Relaxed point defects in W5S20Na4 (P1)

Each is one defect in a periodic cell, named by the atoms that it adds and removes. Nearby atoms may have rearranged, and its site needn't be the most stable one. Unless it was free, the lattice is the bulk crystal's, which may come from another functional.

Na in place of one W atom (Na13S60W14, charge -3), relaxed in r2SCAN+rVV10:
87
Lattice="-4.776 10.2657 0.1521 10.2508 5.1828 0.5686 -2.4253 -5.6481 -15.0517" pbc="T T T"
W -3.121 -2.833 -14.961
W -0.196 -3.926 -14.889
W -3.69 0.243 -14.885
W -0.666 -0.833 -14.796
W -4.396 3.294 -14.821
W 2.371 -1.735 -14.713
W -1.2 2.235 -14.732
W 1.756 1.271 -14.641
W 1.16 4.303 -14.555
Na -1.899 5.362 -14.65
W 4.739 0.297 -14.548
W 4.169 3.36 -14.482
W 0.556 7.512 -14.477
W 3.5 6.399 -14.402
W 2.916 9.528 -14.314
S -2.03 -4.257 -13.382
S 0.496 -2.27 -13.276
S -2.55 -1.174 -13.325
S -3.125 1.934 -13.281
S -0.102 0.809 -13.154
S -3.919 4.916 -13.163
S 2.89 -0.09 -13.058
S -0.638 3.822 -13.082
S 2.336 2.928 -13
S -1.265 7.192 -12.955
S 5.289 1.962 -12.9
S 1.64 6.01 -12.927
S 4.701 5.025 -12.832
S 4.027 8.051 -12.763
S 1.091 9.153 -12.829
Na -3.587 3.397 -10.674
S -0.929 -1.668 -10.357
Na -1.584 8.261 -10.265
S 0.987 3.558 -10.146
S 0.65 -0.421 -9.916
S 2.661 8.707 -9.859
Na 4.981 3.175 -9.81
S 4.629 0.302 -9.669
S 2.49 4.891 -9.68
S -1.839 5.368 -9.731
S 6.559 5.46 -9.467
S 4.179 10.034 -9.442
S -2.487 -1.115 -9.115
S -0.58 3.985 -8.879
S 1.098 9.203 -8.61
S 1.361 -1.128 -8.112
S 3.179 4.252 -7.843
Na -0.881 0.969 -7.742
S 4.989 9.339 -7.675
Na -3.196 5.775 -7.313
Na 0.954 5.963 -7.287
Na 3.443 0.391 -7.064
Na 2.807 11.15 -7.051
Na 5.277 5.808 -6.967
S -3.073 2.494 -6.756
S 5.309 2.4 -6.355
S -1.226 7.578 -6.422
S 0.907 2.297 -5.737
S 2.721 7.483 -5.383
S 4.508 12.702 -5.159
S -2.294 1.813 -4.961
S -0.434 6.765 -4.682
S 2.043 0.977 -4.642
S -0.666 3.013 -4.6
S 3.952 6.101 -4.477
S 1.386 11.835 -4.496
Na -3.07 8.417 -4.317
S 5.733 11.308 -4.261
Na 3.604 3.229 -4.188
S 1.129 7.989 -4.159
S 7.665 2.86 -4.094
Na 5.28 8.508 -4.117
S 0.511 1.491 -1.477
S -3.002 5.595 -1.485
S 0.006 4.577 -1.394
S -3.695 8.623 -1.411
S 3.033 3.487 -1.284
S -0.584 7.675 -1.275
S -1.379 10.666 -1.268
S 6.056 2.673 -1.215
S 5.445 5.66 -1.159
S 2.45 6.552 -1.228
S 1.938 9.577 -1.188
S 8.423 4.642 -1.075
S 4.875 8.684 -1.077
S 7.839 7.702 -0.984
S 4.181 11.757 -0.965

Na in place of one W atom (Na13S60W14, charge -5), loosely relaxed in r2SCAN+rVV10:
87
Lattice="-4.776 10.2657 0.1521 10.2508 5.1828 0.5686 -2.4253 -5.6481 -15.0517" pbc="T T T"
W -3.07 -2.641 -14.976
W -0.124 -3.714 -14.856
W -3.646 0.433 -14.893
W -0.708 -0.599 -14.797
W -4.21 3.526 -14.805
Na 2.362 -1.602 -14.704
W -1.183 2.475 -14.723
W 1.804 1.537 -14.645
W 1.223 4.564 -14.569
W -1.762 5.51 -14.641
W 0.653 7.614 -14.492
W 3.627 6.619 -14.405
W 2.985 9.71 -14.322
S -1.973 -4.093 -13.379
S -2.55 -0.985 -13.328
S 0.381 -2.053 -13.187
S -0.05 1.049 -13.176
S -3.067 2.099 -13.243
S -3.652 5.186 -13.171
S -0.63 4.119 -13.083
S 5.897 -0.958 -13.03
S 2.983 0.204 -13.026
S 2.369 3.172 -13.012
S 5.346 2.163 -12.913
S 1.782 6.218 -12.913
S -1.152 7.125 -12.949
S 4.758 5.221 -12.834
S 4.172 8.294 -12.774
Na 2.702 -1.655 -10.991
S -1.085 -1.674 -10.442
Na -3.645 2.972 -10.369
Na 4.804 2.982 -10.069
S 0.969 3.163 -10.135
S 0.395 -0.313 -9.953
S 2.693 8.517 -9.879
S 4.627 0.04 -9.668
S 2.385 4.629 -9.704
S -1.823 4.915 -9.578
S 4.212 9.886 -9.499
S 6.327 5.255 -9.365
S -0.546 3.518 -8.788
S 1.164 9.013 -8.595
S 7.655 3.93 -8.499
S 1.152 -1.025 -8.164
S 3.029 4.079 -7.829
Na -0.936 0.788 -7.631
Na 0.788 5.995 -7.63
S 4.869 9.357 -7.619
Na 3.388 0.278 -7.163
Na -3.13 5.373 -7.163
Na 2.756 11.145 -7.152
Na 5.274 5.272 -6.761
S -3.229 2.197 -6.633
S -1.392 7.482 -6.483
S 5.248 2.268 -6.326
S 0.946 2.135 -5.684
S 2.645 7.178 -5.556
S 4.535 12.515 -5.193
S -2.198 1.316 -5.044
S 2.059 0.696 -4.729
S -0.551 6.754 -4.726
S -0.688 2.63 -4.532
S 3.699 5.756 -4.523
S 1.404 11.685 -4.508
S 1.12 7.912 -4.384
Na -3.212 8.161 -4.277
S 5.626 11.016 -4.3
S 7.695 2.71 -4.132
Na 3.603 2.88 -3.885
Na 5.502 7.603 -3.533
S 0.607 1.66 -1.466
S -2.936 5.801 -1.501
S 0.023 4.773 -1.418
S -3.534 8.871 -1.398
S 2.912 3.697 -1.338
S -0.52 7.858 -1.307
S 6.135 2.638 -1.247
S 5.525 5.916 -1.21
S 2.491 6.789 -1.202
S 1.908 9.873 -1.173
S -1.113 10.955 -1.197
S 8.463 4.789 -1.072
S 4.899 8.928 -1.089
S 7.893 7.914 -1.017
S 4.331 11.972 -0.997
W 7.249 6.168 0.481
W 6.641 9.221 0.555

Na in place of one W atom (Na13S60W14, charge -4, atomic moments summing to 0.8 μB), relaxed in r2SCAN+rVV10:
87
Lattice="-4.776 10.2657 0.1521 10.2508 5.1828 0.5686 -2.4253 -5.6481 -15.0517" pbc="T T T"
W -3.123 -2.856 -14.963
W -0.2 -3.93 -14.893
W -3.693 0.227 -14.885
W -0.671 -0.838 -14.795
W -4.396 3.277 -14.825
W 2.355 -1.751 -14.718
W -1.209 2.221 -14.737
W 4.732 0.273 -14.551
W 1.753 1.254 -14.639
W 1.162 4.297 -14.554
W 4.157 3.34 -14.48
W 0.557 7.487 -14.487
W 3.502 6.392 -14.399
W 2.91 9.51 -14.314
S -2.028 -4.277 -13.382
S 0.486 -2.279 -13.278
S -2.556 -1.192 -13.326
S -3.128 1.919 -13.286
S -0.109 0.807 -13.151
S -3.899 4.914 -13.164
S 2.885 -0.117 -13.058
S -0.659 3.824 -13.076
S 2.323 2.912 -12.996
S -1.279 7.145 -12.96
S 5.284 1.941 -12.904
S 1.64 6 -12.93
S 4.697 5.008 -12.832
S 4.032 8.044 -12.758
S 1.079 9.124 -12.832
Na -3.545 3.452 -10.774
S -0.928 -1.652 -10.359
Na -1.572 8.315 -10.41
S 0.99 3.572 -10.156
S 0.658 -0.416 -9.91
Na 4.962 3.223 -9.921
S 2.658 8.722 -9.855
S 2.493 4.909 -9.69
S -1.826 5.382 -9.688
S 4.625 0.322 -9.644
S 6.573 5.486 -9.465
S 4.181 10.042 -9.441
S -2.482 -1.096 -9.11
S -0.563 3.988 -8.863
S 1.099 9.218 -8.597
S 1.347 -1.112 -8.096
S 3.194 4.269 -7.857
Na -0.897 1.031 -7.781
S 4.978 9.365 -7.66
Na -3.198 5.815 -7.302
Na 0.961 5.966 -7.269
Na 3.446 0.396 -7.055
Na 5.236 5.905 -7.015
Na 2.822 11.148 -7.023
S -3.093 2.539 -6.754
S -1.206 7.585 -6.397
S 5.336 2.378 -6.339
S 0.892 2.333 -5.763
S 2.707 7.514 -5.353
S 4.492 12.733 -5.139
S -2.301 1.812 -4.98
S -4.506 6.156 -4.841
S 2.045 1.024 -4.676
S -0.437 6.747 -4.661
S -0.679 3.015 -4.602
S 3.963 6.116 -4.505
S 1.395 11.8 -4.478
Na -3.023 8.433 -4.239
Na 3.718 3.186 -4.075
S 1.122 7.968 -4.103
S 7.652 2.837 -4.046
Na 5.303 8.512 -4.01
S 0.511 1.469 -1.481
S -3.008 5.577 -1.483
S 0.001 4.56 -1.393
S -3.693 8.613 -1.413
S 3.02 3.479 -1.283
S -0.59 7.659 -1.276
S -1.375 10.656 -1.294
S 6.043 2.649 -1.248
S 5.439 5.638 -1.163
S 2.448 6.546 -1.23
S 1.931 9.574 -1.206
S 8.416 4.62 -1.08
S 4.863 8.669 -1.076
S 7.832 7.683 -0.981
S 4.189 11.741 -0.965
Na 0.524 10.997 0.374

W in place of one S atom (Na12S59W16, charge +2, atomic moments summing to 1.6 μB), relaxed in r2SCAN+rVV10:
87
Lattice="-4.776 10.2657 0.1521 10.2508 5.1828 0.5686 -2.4253 -5.6481 -15.0517" pbc="T T T"
W 0.098 -3.781 -14.861
W -2.908 -2.775 -14.943
W -3.505 0.301 -14.872
W -7.086 4.414 -14.883
W -0.505 -0.711 -14.786
W -4.079 3.37 -14.794
W 2.495 -1.725 -14.692
W -1.098 2.355 -14.708
W 1.909 1.355 -14.632
W 1.346 4.46 -14.562
W -1.661 5.455 -14.61
W 4.924 0.338 -14.54
W 4.338 3.424 -14.474
W 0.773 7.526 -14.474
W 3.748 6.501 -14.41
S -1.767 -4.193 -13.377
S -2.369 -1.109 -13.311
S 0.64 -2.121 -13.22
S -2.955 1.955 -13.214
S 3.057 -0.046 -13.059
S 0.054 0.942 -13.139
S -0.5 3.995 -13.063
S -3.567 5.027 -13.144
S 2.479 3.023 -13
S 5.474 2.009 -12.895
S 1.905 6.113 -12.924
S -1.081 7.158 -12.943
S 4.879 5.088 -12.831
S 4.298 8.156 -12.768
S 1.311 9.202 -12.836
W -1.79 5.437 -11.392
S -0.913 -1.802 -10.298
S 1.792 4.875 -9.959
S -3.331 5.994 -9.979
S 0.477 -0.347 -9.824
Na -3.05 2.465 -9.757
S 4.798 -0.037 -9.658
S -0.333 4.815 -9.737
S 2.708 8.195 -9.72
Na 4.772 2.771 -9.618
S 6.371 4.995 -9.476
Na -1.749 8.242 -9.524
S 4.255 9.522 -9.457
S 7.699 3.723 -8.539
S 1.191 8.868 -8.498
S 2.554 4.057 -8.285
S 1.222 -0.938 -7.998
S 5.165 8.86 -7.713
Na 2.67 11.15 -7.412
Na 0.838 6.08 -7.278
Na 5.002 5.6 -7.05
Na -1.096 0.171 -7.049
Na -3.196 5.265 -6.989
Na 3.54 0.171 -6.935
S -3.043 2.22 -6.718
S 5.069 2.519 -6.557
S -1.518 7.427 -6.436
S 0.931 2.046 -5.717
S 2.575 7.51 -5.52
S 4.41 12.365 -5.337
S -2.243 1.728 -4.864
S 5.905 1.925 -4.758
S -0.552 6.769 -4.704
S 2.037 0.752 -4.555
S -0.583 2.927 -4.623
S 3.684 6.055 -4.576
S 7.624 3.009 -4.459
Na 3.229 3.291 -4.54
Na -3.371 8.281 -4.532
S 0.975 8.101 -4.355
Na 5.154 8.335 -4.396
S 5.466 11.078 -4.135
S 0.785 1.571 -1.451
S -2.809 5.648 -1.485
S 0.187 4.638 -1.389
S -3.395 8.741 -1.401
S 3.199 3.625 -1.3
S -0.4 7.714 -1.299
S 2.592 6.703 -1.219
S -0.97 10.808 -1.208
S 8.622 4.684 -1.063
S 5.605 5.683 -1.134
S 5.019 8.767 -1.07
S 2.006 9.791 -1.132
S 8.03 7.751 -0.962
S 4.425 11.867 -0.999
S 1.425 12.869 -1.03

W in place of one S atom (Na12S59W16, charge -2), loosely relaxed in r2SCAN+rVV10:
87
Lattice="-4.776 10.2657 0.1521 10.2508 5.1828 0.5686 -2.4253 -5.6481 -15.0517" pbc="T T T"
W -3.019 -2.765 -14.96
W 0.013 -3.743 -14.878
W -3.607 0.317 -14.861
W -0.606 -0.702 -14.798
W -4.143 3.375 -14.79
W 2.354 -1.708 -14.72
W -1.24 2.38 -14.7
W 1.802 1.377 -14.619
W 4.808 0.339 -14.532
W 4.224 3.436 -14.466
W 1.241 4.505 -14.537
W -1.806 5.452 -14.476
W 0.675 7.501 -14.468
W 3.639 6.509 -14.39
W 3.056 9.607 -14.31
S -1.87 -4.175 -13.396
S -2.463 -1.108 -13.32
S 0.536 -2.113 -13.217
S -3.06 1.974 -13.184
S 2.934 -0.047 -13.062
S -0.064 0.956 -13.148
S 2.369 3.042 -12.982
S 5.37 2.015 -12.9
S -0.565 3.972 -12.853
S -3.75 5.055 -12.94
S 1.796 6.125 -12.864
S 4.779 5.095 -12.819
S -1.193 7.251 -12.772
S 4.21 8.176 -12.768
S 1.201 9.195 -12.838
W -1.879 5.393 -11.658
S -1.092 -2.179 -10.149
Na -1.659 8.38 -10.101
Na 4.863 3.125 -9.97
S 0.477 -0.848 -9.924
S 4.816 0.188 -9.704
Na -2.161 2.555 -9.724
S 2.689 8.372 -9.719
S 0.754 2.201 -9.547
S 6.651 5.238 -9.54
S -1.706 5.462 -9.462
S 4.266 9.649 -9.402
S 1.613 4.063 -9.321
S 1.114 9.022 -8.535
S 7.643 3.807 -8.446
S 1.363 -1.343 -8.118
S 3.148 3.825 -7.914
S 5.298 8.946 -7.75
Na 3.024 0.927 -7.572
Na 0.617 5.955 -7.509
Na -0.504 0.693 -7.389
Na -3.476 5.998 -7.387
Na 5.041 5.929 -7.305
Na 2.78 11.063 -7.268
S -2.922 2.12 -6.804
S 5.356 2.107 -6.372
S -1.375 7.517 -6.34
S 0.746 2.613 -5.573
S 2.562 7.515 -5.59
S 4.354 12.662 -5.177
S -2.236 1.441 -4.974
S 1.959 1.093 -4.88
Na 3.416 3.46 -4.882
S 3.89 6.22 -4.682
Na 5.284 8.559 -4.702
S -0.498 6.767 -4.624
Na -3.275 8.549 -4.563
S 6.002 1.655 -4.476
S -0.884 2.871 -4.346
S 1.069 8.054 -4.276
S 5.596 11.312 -4.224
S 7.544 2.973 -4.136
S 0.683 1.566 -1.454
S -2.917 5.663 -1.467
S 0.077 4.654 -1.392
S -3.492 8.754 -1.384
S 3.081 3.638 -1.325
S -0.505 7.725 -1.292
S 2.488 6.735 -1.205
S -1.039 10.824 -1.158
S 8.504 4.682 -1.051
S 5.498 5.702 -1.134
S 4.898 8.791 -1.054
S 1.871 9.842 -1.053
S 7.898 7.754 -0.955
S 4.331 11.871 -0.98
S 1.296 12.82 -0.959

W in place of one S atom (Na12S59W16, charge -4), loosely relaxed in r2SCAN+rVV10:
87
Lattice="-4.776 10.2657 0.1521 10.2508 5.1828 0.5686 -2.4253 -5.6481 -15.0517" pbc="T T T"
W 0.031 -3.8 -14.858
W -3.031 -2.752 -14.932
W -0.593 -0.685 -14.775
W -3.611 0.319 -14.84
W -4.148 3.395 -14.78
W 2.426 -1.746 -14.68
W -1.241 2.384 -14.697
W 1.794 1.411 -14.605
W 4.806 0.359 -14.518
W 1.255 4.523 -14.538
W -1.875 5.558 -14.549
W 0.661 7.525 -14.464
W 4.215 3.45 -14.44
W 3.643 6.532 -14.369
W 3.048 9.624 -14.295
S -1.866 -4.168 -13.376
S -2.451 -1.095 -13.302
S 0.55 -2.127 -13.206
S -3.057 1.987 -13.178
S 2.933 -0.033 -13.052
S -0.065 0.979 -13.128
S 2.354 3.067 -12.964
S 5.36 2.024 -12.872
S -0.592 4.034 -12.902
S -3.738 5.054 -12.883
S 1.787 6.143 -12.86
S 4.774 5.112 -12.795
S 4.218 8.197 -12.75
S 1.191 9.206 -12.823
S -1.168 7.281 -12.679
W -1.884 5.431 -11.643
Na -3.302 2.68 -10.254
S -1.11 -2.132 -10.232
Na -1.756 8.597 -10.246
Na 4.607 2.836 -10.065
S 0.351 -0.689 -9.977
S 2.833 8.428 -9.89
S 6.344 4.913 -9.461
S 2.217 4.055 -9.375
S -1.741 4.959 -9.434
S 4.892 0.003 -9.287
S 2.078 1.994 -9.193
S 4.261 9.741 -9.198
S 1.266 8.629 -8.579
S 7.612 3.661 -8.436
S 1.272 -1.243 -8.197
Na -0.273 1.172 -7.857
Na 0.273 6.017 -7.924
S 5.289 8.806 -7.656
Na -3.464 6.04 -7.579
S 2.623 4.856 -7.533
Na 2.219 11.25 -7.479
Na 3.286 0.507 -7.073
Na 5.162 5.669 -6.995
S -2.798 1.956 -6.848
S -1.372 7.713 -6.444
S 5.013 2.693 -6.29
S 0.874 2.297 -5.449
S 2.608 7.69 -5.41
S 4.487 12.615 -5.226
S -2.21 1.257 -4.993
S -4.487 6.055 -4.925
S 1.276 11.756 -4.791
S -0.557 6.938 -4.7
Na 5.435 8.517 -4.71
S 2.099 0.908 -4.549
Na 3.144 3.629 -4.482
S 3.861 6.333 -4.479
Na -3.202 8.417 -4.37
S -0.834 2.636 -4.34
S 7.598 2.599 -4.17
S 1.026 8.183 -4.212
S 0.681 1.585 -1.419
S 0.087 4.657 -1.365
S -2.919 5.673 -1.443
S -3.499 8.768 -1.373
S 3.094 3.634 -1.293
S -0.514 7.722 -1.273
S 2.489 6.744 -1.193
S -1.058 10.803 -1.202
S 5.493 5.705 -1.1
S 8.499 4.709 -1.046
S 4.904 8.807 -1.05
S 1.854 9.873 -1.039
S 4.346 11.895 -0.969
S 1.324 12.861 -1.022
S 7.892 7.775 -0.937

W in place of one S atom (Na12S59W16, charge +3, atomic moments summing to 1 μB), relaxed in r2SCAN+rVV10:
87
Lattice="-4.776 10.2657 0.1521 10.2508 5.1828 0.5686 -2.4253 -5.6481 -15.0517" pbc="T T T"
W 0.103 -3.757 -14.869
W -2.899 -2.751 -14.949
W -3.496 0.325 -14.874
W -7.077 4.438 -14.887
W -0.498 -0.688 -14.793
W -4.066 3.393 -14.796
W 2.503 -1.698 -14.704
W -1.09 2.378 -14.705
W 4.933 0.36 -14.551
W 1.917 1.377 -14.643
W 1.36 4.483 -14.563
W -1.648 5.478 -14.611
W 4.352 3.447 -14.483
W 0.778 7.549 -14.478
W 3.759 6.525 -14.409
S -1.761 -4.169 -13.381
S -2.36 -1.086 -13.316
S 0.648 -2.097 -13.229
S -2.946 1.976 -13.214
S -3.562 5.06 -13.157
S 3.065 -0.021 -13.071
S 0.066 0.961 -13.146
S -0.478 4.012 -13.059
S 2.498 3.037 -13.015
S -1.078 7.197 -12.954
S 5.483 2.029 -12.904
S 1.915 6.142 -12.923
S 4.889 5.108 -12.835
S 4.311 8.184 -12.768
S 1.317 9.228 -12.843
W -1.79 5.427 -11.451
S -0.938 -1.862 -10.313
S 1.72 4.598 -10.086
S -3.278 5.795 -9.937
S 0.447 -0.403 -9.818
Na -3.15 2.429 -9.798
S 2.74 8.235 -9.772
Na 4.867 2.69 -9.655
S -0.238 5.146 -9.73
Na -1.84 8.261 -9.684
S 4.784 -0.105 -9.627
S 6.366 4.95 -9.473
S 4.214 9.611 -9.294
S 7.683 3.658 -8.543
S 1.181 8.76 -8.543
S 2.493 4.008 -8.358
S 1.214 -1.041 -8.018
S 5.152 8.797 -7.646
Na 2.537 11.12 -7.297
Na 0.804 5.95 -7.077
Na -1.085 0.126 -7.044
Na 5.087 5.557 -6.99
Na 3.521 0.112 -6.931
Na -3.184 5.187 -6.893
S -3.01 2.189 -6.704
S 5 2.546 -6.571
S -1.514 7.388 -6.423
S 0.957 2.023 -5.727
S 2.545 7.553 -5.551
S 4.397 12.344 -5.347
S -2.211 1.73 -4.844
S 5.875 1.919 -4.799
S -0.55 2.933 -4.641
S 3.622 6.068 -4.616
S -0.572 6.851 -4.641
S 2.053 0.738 -4.549
S 7.601 3.001 -4.494
Na 3.222 3.277 -4.461
Na -3.365 8.263 -4.496
S 0.97 8.193 -4.377
Na 5.153 8.311 -4.353
S 5.436 11.076 -4.112
S 0.791 1.592 -1.459
S -2.8 5.675 -1.489
S 0.193 4.662 -1.394
S -3.384 8.764 -1.4
S 3.204 3.649 -1.309
S -0.387 7.737 -1.3
S 2.596 6.729 -1.225
S -0.958 10.83 -1.211
S 8.632 4.703 -1.069
S 5.613 5.708 -1.148
S 5.029 8.794 -1.077
S 2.019 9.813 -1.131
S 8.042 7.775 -0.971
S 4.435 11.889 -1
S 1.434 12.889 -1.039

W in place of one S atom (Na12S59W16, charge +1, atomic moments summing to 0.8 μB), relaxed in r2SCAN+rVV10:
87
Lattice="-4.776 10.2657 0.1521 10.2508 5.1828 0.5686 -2.4253 -5.6481 -15.0517" pbc="T T T"
W 0.127 -3.753 -14.862
W -2.885 -2.748 -14.939
W -3.484 0.329 -14.865
W -7.063 4.444 -14.882
W -0.48 -0.683 -14.78
W -4.06 3.397 -14.779
W 2.52 -1.706 -14.687
W -1.077 2.385 -14.687
W 1.93 1.386 -14.627
W 1.364 4.496 -14.563
W -1.64 5.49 -14.572
W 4.946 0.365 -14.538
W 4.358 3.451 -14.471
W 0.792 7.545 -14.477
W 3.77 6.528 -14.406
S -1.74 -4.167 -13.373
S -2.345 -1.082 -13.306
S 0.665 -2.099 -13.212
S -2.935 1.983 -13.203
S 3.079 -0.019 -13.059
S 0.079 0.967 -13.128
S -3.543 5.048 -13.122
S 2.496 3.055 -12.997
S -0.493 4.024 -13.023
S 5.496 2.035 -12.892
S 1.924 6.141 -12.917
S -1.051 7.206 -12.896
S 4.898 5.115 -12.827
S 4.313 8.183 -12.76
S 1.333 9.226 -12.839
W -1.778 5.418 -11.399
S -0.93 -1.868 -10.293
Na -3.189 2.605 -9.978
S 1.787 4.815 -9.985
S -3.333 5.825 -9.933
S 0.482 -0.428 -9.835
S 4.712 -0.056 -9.676
S -0.321 4.835 -9.716
S 2.616 8.142 -9.682
Na 4.748 2.775 -9.623
Na -1.798 8.152 -9.607
S 6.382 4.998 -9.493
S 4.203 9.423 -9.412
S 7.685 3.709 -8.545
S 1.101 8.869 -8.487
S 2.562 4.047 -8.273
S 1.209 -1.012 -8
S 5.082 8.743 -7.657
Na 2.65 11.104 -7.413
Na 0.828 6.073 -7.308
Na -1.092 0.218 -7.139
Na -3.232 5.225 -7.051
Na 4.932 5.634 -7.127
Na 3.49 0.144 -6.966
S -3.046 2.197 -6.719
S 5.054 2.473 -6.562
S -1.54 7.385 -6.405
S 0.932 2.038 -5.71
S 2.537 7.508 -5.51
S 4.399 12.344 -5.359
S -2.245 1.699 -4.866
S 5.902 1.892 -4.763
S -0.574 6.721 -4.677
S 2.033 0.727 -4.56
S -0.589 2.903 -4.613
S 3.669 6.041 -4.608
S 7.617 2.986 -4.477
Na 3.242 3.265 -4.537
Na -3.376 8.245 -4.494
Na 5.161 8.299 -4.384
S 0.947 8.059 -4.32
S 5.453 11.05 -4.162
S -2.787 5.676 -1.48
S 0.809 1.599 -1.448
S 0.21 4.667 -1.382
S -3.372 8.77 -1.396
S 3.225 3.654 -1.296
S -0.378 7.745 -1.281
S 2.613 6.735 -1.208
S -0.935 10.832 -1.189
S 8.642 4.709 -1.061
S 5.625 5.708 -1.127
S 5.038 8.795 -1.067
S 2.015 9.826 -1.109
S 8.052 7.779 -0.958
S 4.449 11.897 -0.998
S 1.443 12.884 -1.022

W in place of one S atom (Na12S59W16, charge -1, atomic moments summing to 0.8 μB), loosely relaxed in r2SCAN+rVV10:
87
Lattice="-4.776 10.2657 0.1521 10.2508 5.1828 0.5686 -2.4253 -5.6481 -15.0517" pbc="T T T"
W -3.028 -2.76 -14.952
W -0.005 -3.747 -14.879
W -3.616 0.323 -14.853
W -0.613 -0.701 -14.786
W -4.18 3.386 -14.772
W 2.358 -1.703 -14.706
W -1.222 2.377 -14.675
W 1.791 1.378 -14.611
W 4.801 0.348 -14.526
W 4.218 3.441 -14.459
W 1.228 4.507 -14.546
W -1.797 5.467 -14.53
W 0.655 7.502 -14.472
W 3.628 6.515 -14.387
W 3.045 9.608 -14.307
S -1.88 -4.173 -13.389
S -2.475 -1.104 -13.309
S 0.528 -2.12 -13.218
S -3.069 1.981 -13.185
S 2.931 -0.037 -13.052
S -0.061 0.946 -13.127
S 2.356 3.052 -12.978
S -3.706 5.059 -13.039
S 5.36 2.022 -12.89
S -0.601 3.974 -12.92
S 1.779 6.125 -12.868
S 4.768 5.101 -12.812
S -1.233 7.235 -12.814
S 4.184 8.175 -12.754
S 1.185 9.194 -12.837
W -1.904 5.377 -11.637
S -1.101 -2.19 -10.12
Na -1.558 8.325 -9.996
S 0.516 -0.918 -9.934
Na 5.026 3.069 -9.828
S 4.843 0.204 -9.743
S 2.709 8.369 -9.729
S 0.705 2.155 -9.557
Na -2.212 2.574 -9.591
S 6.68 5.287 -9.551
S -1.673 5.449 -9.463
S 4.303 9.638 -9.453
S 1.478 4.045 -9.303
S 1.146 9.053 -8.554
S 7.659 3.867 -8.432
S 1.402 -1.387 -8.123
S 3.1 3.849 -7.993
S 5.335 8.96 -7.789
Na 2.994 0.932 -7.616
Na -0.521 0.629 -7.375
Na 4.986 5.991 -7.367
Na 0.734 5.823 -7.289
Na -3.434 5.97 -7.349
Na 2.883 10.99 -7.201
S -2.941 2.099 -6.788
S 5.38 2.019 -6.427
S -1.318 7.469 -6.339
S 0.705 2.641 -5.622
S 2.576 7.556 -5.572
S 4.348 12.696 -5.188
Na 3.443 3.451 -5.001
S 1.928 1.135 -4.914
S -2.257 1.484 -4.94
S 3.88 6.218 -4.693
Na -3.266 8.574 -4.661
Na 5.292 8.561 -4.693
S -0.466 6.782 -4.588
S 6.002 1.641 -4.51
S -0.897 2.933 -4.369
S 1.085 8.095 -4.254
S 7.516 2.996 -4.173
S 5.582 11.341 -4.227
S 0.664 1.571 -1.455
S -2.923 5.669 -1.461
S 0.069 4.661 -1.382
S -3.509 8.756 -1.383
S 3.077 3.646 -1.317
S -0.507 7.738 -1.273
S 2.482 6.731 -1.198
S -1.066 10.821 -1.173
S 5.491 5.712 -1.126
S 1.875 9.826 -1.075
S 8.494 4.687 -1.047
S 7.893 7.762 -0.951
S 4.894 8.793 -1.05
S 4.323 11.878 -0.985
S 1.292 12.85 -0.99

W in place of one S atom (Na12S59W16, charge -3, atomic moments summing to 0.8 μB), loosely relaxed in r2SCAN+rVV10:
87
Lattice="-4.776 10.2657 0.1521 10.2508 5.1828 0.5686 -2.4253 -5.6481 -15.0517" pbc="T T T"
W 0.01 -3.755 -14.863
W -3.027 -2.756 -14.934
W -0.606 -0.689 -14.78
W -3.617 0.323 -14.844
W -4.149 3.388 -14.787
W 2.376 -1.71 -14.702
W -1.247 2.386 -14.697
W 1.797 1.393 -14.607
W 4.806 0.353 -14.52
W 1.241 4.516 -14.538
W -1.822 5.505 -14.509
W 0.659 7.517 -14.467
W 4.218 3.446 -14.443
W 3.636 6.525 -14.375
W 3.049 9.621 -14.296
S -1.872 -4.17 -13.374
S -2.466 -1.094 -13.303
S 0.54 -2.113 -13.208
S -3.065 1.986 -13.177
S 2.933 -0.036 -13.05
S -0.07 0.975 -13.133
S 2.355 3.059 -12.972
S 5.36 2.021 -12.873
S -0.578 4.005 -12.866
S -3.743 5.06 -12.911
S 1.784 6.138 -12.86
S 4.769 5.11 -12.8
S 4.216 8.191 -12.759
S 1.19 9.201 -12.827
S -1.189 7.266 -12.726
W -1.88 5.413 -11.645
S -1.106 -2.132 -10.25
Na -3.216 2.647 -10.172
Na -1.765 8.526 -10.204
S 0.362 -0.7 -9.979
Na 4.615 2.826 -9.889
S 2.87 8.423 -9.887
S 6.361 4.936 -9.485
S 2.173 4.019 -9.39
S -1.744 5.13 -9.43
S 4.896 -0.03 -9.332
S 2.04 1.963 -9.187
S 4.293 9.763 -9.239
S 1.303 8.641 -8.578
S 7.617 3.668 -8.461
S 1.27 -1.269 -8.195
Na -0.295 1.092 -7.802
Na 0.322 6.045 -7.816
S 5.323 8.861 -7.681
S 2.654 4.832 -7.57
Na -3.488 6.072 -7.508
Na 2.228 11.245 -7.482
Na 3.291 0.479 -7.09
Na 5.182 5.671 -7.005
S -2.804 1.996 -6.857
S -1.378 7.718 -6.424
S 5.034 2.665 -6.335
S 0.886 2.261 -5.448
S 2.6 7.671 -5.433
S 4.478 12.63 -5.194
S -2.203 1.247 -5.024
S 6.047 1.513 -4.925
Na 5.41 8.545 -4.761
S -0.562 6.963 -4.672
Na 3.126 3.666 -4.636
S 2.137 0.91 -4.527
S 3.867 6.338 -4.486
Na -3.231 8.448 -4.413
S -0.824 2.609 -4.345
S 5.73 11.252 -4.29
S 7.576 2.654 -4.171
S 1.035 8.202 -4.226
S 0.677 1.581 -1.428
S 0.073 4.657 -1.371
S -2.925 5.67 -1.449
S -3.501 8.765 -1.374
S 3.078 3.644 -1.306
S -0.514 7.723 -1.279
S 2.483 6.744 -1.193
S -1.048 10.825 -1.165
S 5.495 5.714 -1.115
S 1.862 9.855 -1.051
S 8.499 4.7 -1.045
S 4.899 8.801 -1.045
S 4.337 11.886 -0.973
S 1.299 12.85 -0.99
S 7.894 7.771 -0.939
